Relaxed surfaces of Ni6B5 (Cmcm)

Miller indices refer to the conventional cell with roughly a = 2.9 Å, b = 7.5 Å, c = 16.3 Å. A slab's termination, or an adsorbate's site, needn't be the most stable one. Unless it was free, the lattice is the bulk crystal's, which may come from another functional.

A (130) slab (40 B and 48 Ni atoms), relaxed in r2SCAN:
88
Lattice="5.7674 0 0 0 16.4823 0 0 0 20.4542" pbc="T T F"
B 3.35 2.609 7.023
B 2.683 4.121 6.967
B 3.35 5.632 7.023
B 2.804 0.957 7.142
Ni 4.753 1.25 7.127
Ni 4.753 6.991 7.127
B 2.804 7.284 7.142
B 4.559 10.843 7.182
B 4.559 13.881 7.182
Ni 4.706 4.121 7.325
B 5.196 9.304 7.281
B 5.196 15.419 7.281
Ni 1.047 0.028 7.407
Ni 1.047 8.213 7.407
B 5.244 12.362 7.442
Ni 1.383 2.597 7.545
Ni 1.383 5.644 7.545
Ni 0.807 10.807 7.555
Ni 0.807 13.916 7.555
Ni 3.16 9.384 7.659
Ni 3.187 12.362 7.741
Ni 3.16 15.339 7.659
B 0.457 4.121 8.722
B 0.458 1.234 8.774
B 0.458 7.007 8.774
B 2.358 10.828 8.916
B 2.358 13.895 8.916
Ni 2.555 4.121 9.15
Ni 4.774 8.29 9.069
Ni 4.774 16.434 9.069
Ni 2.53 1.047 9.151
Ni 2.53 7.194 9.151
Ni 4.471 10.842 9.328
Ni 4.471 13.881 9.328
Ni 4.743 2.683 9.374
Ni 4.743 5.558 9.374
Ni 0.916 12.362 9.534
B 1.18 2.627 9.618
B 1.18 5.614 9.618
Ni 1.063 9.422 9.641
Ni 1.063 15.301 9.641
B 3.107 9.272 9.771
B 3.104 12.362 9.773
B 3.107 15.452 9.771
B 3.992 1.03 10.683
B 3.995 4.121 10.681
B 3.992 7.211 10.683
Ni 0.268 1.181 10.813
Ni 0.268 7.06 10.813
B 0.151 10.868 10.836
B 0.151 13.856 10.836
Ni 0.415 4.121 10.92
Ni 2.628 2.601 11.126
Ni 2.628 5.64 11.126
Ni 2.355 10.924 11.08
Ni 2.355 13.799 11.08
Ni 4.569 9.288 11.303
Ni 4.543 12.362 11.305
Ni 4.569 15.435 11.303
Ni 2.325 0.049 11.385
Ni 2.325 8.192 11.385
B 4.741 2.587 11.539
B 4.741 5.654 11.539
B 0.873 9.475 11.681
B 0.874 12.362 11.732
B 0.873 15.248 11.681
Ni 3.911 4.121 12.713
Ni 3.939 1.143 12.795
Ni 3.939 7.098 12.795
Ni 0.525 2.566 12.9
Ni 0.525 5.675 12.9
Ni 5.715 10.838 12.909
Ni 5.715 13.885 12.909
B 1.854 4.121 13.012
Ni 0.284 8.269 13.048
Ni 0.284 16.454 13.048
Ni 2.392 12.362 13.129
B 1.903 1.063 13.173
B 1.903 7.178 13.173
B 2.54 2.602 13.272
B 2.54 5.639 13.272
B 4.295 9.198 13.312
Ni 2.346 9.492 13.327
Ni 2.346 15.232 13.327
B 4.295 15.525 13.312
B 3.748 10.85 13.431
B 3.748 13.873 13.431
B 4.415 12.362 13.488

A (130) slab with H2O added as an adsorbate (40 B, 2 H, 48 Ni and 1 O atoms), relaxed in r2SCAN with the first 44 atoms held:
91
Lattice="5.7674 0 0 0 16.4823 0 0 0 20.4542" pbc="T T F"
B 2.683 4.121 5.717
B 3.35 2.609 5.773
B 3.35 5.632 5.773
B 2.804 0.957 5.892
Ni 4.753 1.25 5.877
Ni 4.753 6.991 5.877
B 2.804 7.284 5.892
B 4.559 10.843 5.932
B 4.559 13.881 5.932
B 5.196 9.304 6.031
B 5.196 15.419 6.031
Ni 4.706 4.121 6.075
Ni 1.047 0.028 6.157
Ni 1.047 8.213 6.157
B 5.244 12.362 6.192
Ni 1.383 2.597 6.295
Ni 1.383 5.644 6.295
Ni 0.807 10.807 6.305
Ni 0.807 13.916 6.305
Ni 3.16 9.384 6.409
Ni 3.16 15.339 6.409
Ni 3.187 12.362 6.491
B 0.458 1.234 7.524
B 0.457 4.121 7.472
B 0.458 7.007 7.524
B 2.358 10.828 7.666
B 2.358 13.895 7.666
Ni 4.774 8.29 7.819
Ni 4.774 16.434 7.819
Ni 2.53 1.047 7.901
Ni 2.555 4.121 7.9
Ni 2.53 7.194 7.901
Ni 4.743 2.683 8.124
Ni 4.743 5.558 8.124
Ni 4.471 10.842 8.078
Ni 4.471 13.881 8.078
Ni 0.916 12.362 8.284
B 1.18 2.627 8.368
B 1.18 5.614 8.368
Ni 1.063 9.422 8.391
Ni 1.063 15.301 8.391
B 3.107 9.272 8.521
B 3.104 12.362 8.523
B 3.107 15.452 8.521
B 3.991 1.023 9.435
B 3.992 4.119 9.432
B 3.995 7.209 9.435
Ni 0.267 1.18 9.563
Ni 0.282 7.061 9.556
B 0.165 10.87 9.578
B 0.147 13.854 9.585
Ni 0.414 4.114 9.672
Ni 2.363 13.817 9.803
Ni 2.628 2.596 9.876
Ni 2.621 5.642 9.873
Ni 2.364 10.908 9.866
Ni 4.567 9.312 10.04
Ni 2.322 0.046 10.138
Ni 4.531 12.352 10.053
Ni 4.571 15.433 10.06
Ni 2.344 8.23 10.169
B 4.737 2.584 10.29
B 4.74 5.652 10.278
B 0.869 9.47 10.434
B 0.874 15.238 10.436
B 0.87 12.368 10.467
Ni 3.942 1.136 11.547
Ni 3.906 4.121 11.466
Ni 3.929 7.067 11.547
Ni 0.513 5.663 11.647
Ni 5.704 10.836 11.642
Ni 0.523 2.557 11.65
Ni 5.715 13.871 11.667
B 1.845 4.11 11.753
Ni 0.25 8.242 11.771
Ni 2.387 12.424 11.845
Ni 0.29 16.446 11.8
B 1.906 1.058 11.922
B 1.883 7.163 11.915
B 3.704 10.852 11.934
B 2.542 2.597 12.02
B 2.526 5.627 12.021
B 4.275 9.175 12.024
Ni 2.353 15.213 12.074
B 4.303 15.512 12.075
Ni 2.313 9.43 12.19
B 4.4 12.346 12.235
B 3.765 13.87 12.257
O 1.932 9.721 14.195
H 1.012 9.449 14.318
H 1.937 10.68 14.319

A (130) slab with NH3 added as an adsorbate (40 B, 3 H, 1 N and 48 Ni atoms), relaxed in r2SCAN with the first 44 atoms held:
92
Lattice="5.7674 0 0 0 16.4823 0 0 0 20.4542" pbc="T T F"
B 2.683 4.121 5.717
B 3.35 2.609 5.773
B 3.35 5.632 5.773
B 2.804 0.957 5.892
Ni 4.753 1.25 5.877
Ni 4.753 6.991 5.877
B 2.804 7.284 5.892
B 4.559 10.843 5.932
B 4.559 13.881 5.932
B 5.196 9.304 6.031
B 5.196 15.419 6.031
Ni 4.706 4.121 6.075
Ni 1.047 0.028 6.157
Ni 1.047 8.213 6.157
B 5.244 12.362 6.192
Ni 1.383 2.597 6.295
Ni 1.383 5.644 6.295
Ni 0.807 10.807 6.305
Ni 0.807 13.916 6.305
Ni 3.16 9.384 6.409
Ni 3.16 15.339 6.409
Ni 3.187 12.362 6.491
B 0.458 1.234 7.524
B 0.457 4.121 7.472
B 0.458 7.007 7.524
B 2.358 10.828 7.666
B 2.358 13.895 7.666
Ni 4.774 8.29 7.819
Ni 4.774 16.434 7.819
Ni 2.53 1.047 7.901
Ni 2.555 4.121 7.9
Ni 2.53 7.194 7.901
Ni 4.743 2.683 8.124
Ni 4.743 5.558 8.124
Ni 4.471 10.842 8.078
Ni 4.471 13.881 8.078
Ni 0.916 12.362 8.284
B 1.18 2.627 8.368
B 1.18 5.614 8.368
Ni 1.063 9.422 8.391
Ni 1.063 15.301 8.391
B 3.107 9.272 8.521
B 3.104 12.362 8.523
B 3.107 15.452 8.521
B 3.993 1.029 9.434
B 3.992 4.123 9.432
B 3.991 7.219 9.435
Ni 0.279 1.181 9.558
Ni 0.267 7.062 9.562
B 0.146 10.869 9.584
B 0.166 13.853 9.577
Ni 0.415 4.129 9.671
Ni 2.365 10.902 9.799
Ni 2.62 2.6 9.874
Ni 2.628 5.645 9.876
Ni 2.368 13.82 9.874
Ni 4.559 15.404 10.045
Ni 2.322 8.194 10.137
Ni 4.571 9.29 10.061
Ni 4.53 12.373 10.053
Ni 2.337 0.014 10.165
B 4.74 2.592 10.276
B 4.738 5.658 10.29
B 0.874 9.485 10.436
B 0.871 15.249 10.439
B 0.87 12.354 10.464
Ni 3.933 1.18 11.541
Ni 3.908 4.123 11.467
Ni 3.943 7.107 11.548
Ni 0.513 2.584 11.645
Ni 0.525 5.687 11.65
Ni 5.706 13.883 11.642
Ni 5.717 10.853 11.667
Ni 0.253 -0.002 11.771
B 1.845 4.135 11.753
Ni 0.291 8.277 11.8
Ni 2.384 12.287 11.841
B 1.883 1.088 11.895
B 1.908 7.187 11.926
B 3.699 13.863 11.879
B 2.528 2.619 12.022
B 2.543 5.648 12.02
B 4.284 15.547 12.026
B 4.306 9.212 12.078
Ni 2.356 9.509 12.074
B 4.399 12.376 12.231
Ni 2.326 15.291 12.198
B 3.768 10.852 12.266
N 2.064 15.104 14.162
H 1.09 14.891 14.352
H 2.634 14.359 14.545
H 2.297 15.972 14.631

A (130) slab with NH3 added as an adsorbate (40 B, 3 H, 1 N and 48 Ni atoms), relaxed in r2SCAN with the first 44 atoms held:
92
Lattice="5.7674 0 0 0 16.4823 0 0 0 20.4542" pbc="T T F"
B 2.683 4.121 5.717
B 3.35 2.609 5.773
B 3.35 5.632 5.773
B 2.804 0.957 5.892
Ni 4.753 1.25 5.877
Ni 4.753 6.991 5.877
B 2.804 7.284 5.892
B 4.559 10.843 5.932
B 4.559 13.881 5.932
B 5.196 9.304 6.031
B 5.196 15.419 6.031
Ni 4.706 4.121 6.075
Ni 1.047 0.028 6.157
Ni 1.047 8.213 6.157
B 5.244 12.362 6.192
Ni 1.383 2.597 6.295
Ni 1.383 5.644 6.295
Ni 0.807 10.807 6.305
Ni 0.807 13.916 6.305
Ni 3.16 9.384 6.409
Ni 3.16 15.339 6.409
Ni 3.187 12.362 6.491
B 0.458 1.234 7.524
B 0.457 4.121 7.472
B 0.458 7.007 7.524
B 2.358 10.828 7.666
B 2.358 13.895 7.666
Ni 4.774 8.29 7.819
Ni 4.774 16.434 7.819
Ni 2.53 1.047 7.901
Ni 2.555 4.121 7.9
Ni 2.53 7.194 7.901
Ni 4.743 2.683 8.124
Ni 4.743 5.558 8.124
Ni 4.471 10.842 8.078
Ni 4.471 13.881 8.078
Ni 0.916 12.362 8.284
B 1.18 2.627 8.368
B 1.18 5.614 8.368
Ni 1.063 9.422 8.391
Ni 1.063 15.301 8.391
B 3.107 9.272 8.521
B 3.104 12.362 8.523
B 3.107 15.452 8.521
B 3.992 1.026 9.433
B 3.986 4.126 9.42
B 3.982 7.212 9.434
Ni 0.271 1.175 9.559
Ni 0.258 7.048 9.571
B 0.149 10.868 9.586
B 0.152 13.856 9.587
Ni 0.42 4.121 9.677
Ni 2.356 10.923 9.82
Ni 2.351 13.799 9.831
Ni 2.616 2.604 9.873
Ni 2.59 5.636 9.913
Ni 2.331 0.052 10.144
Ni 2.304 8.184 10.13
Ni 4.557 9.286 10.063
Ni 4.544 12.363 10.059
Ni 4.568 15.433 10.056
B 4.741 2.581 10.273
B 4.713 5.65 10.287
B 0.87 9.482 10.433
B 0.871 15.254 10.427
B 0.877 12.361 10.482
Ni 3.927 4.085 11.44
Ni 3.94 7.11 11.538
Ni 3.937 1.161 11.554
Ni 0.512 2.564 11.648
B 1.846 4.139 11.637
Ni 0.495 5.646 11.648
Ni 5.73 10.841 11.666
Ni 5.725 13.888 11.662
B 1.889 7.078 11.777
Ni 0.3 8.264 11.793
Ni 0.281 16.457 11.799
B 1.895 1.076 11.92
Ni 2.41 12.355 11.875
B 2.532 2.62 12.011
Ni 2.372 9.522 12.045
B 4.314 9.191 12.089
Ni 2.344 15.225 12.073
B 4.291 15.533 12.064
B 3.772 10.851 12.213
B 4.431 12.367 12.242
B 3.754 13.876 12.171
B 2.505 5.599 12.366
N 2.832 5.492 13.953
H 3.835 5.598 14.098
H 2.548 4.583 14.315
H 2.355 6.231 14.467
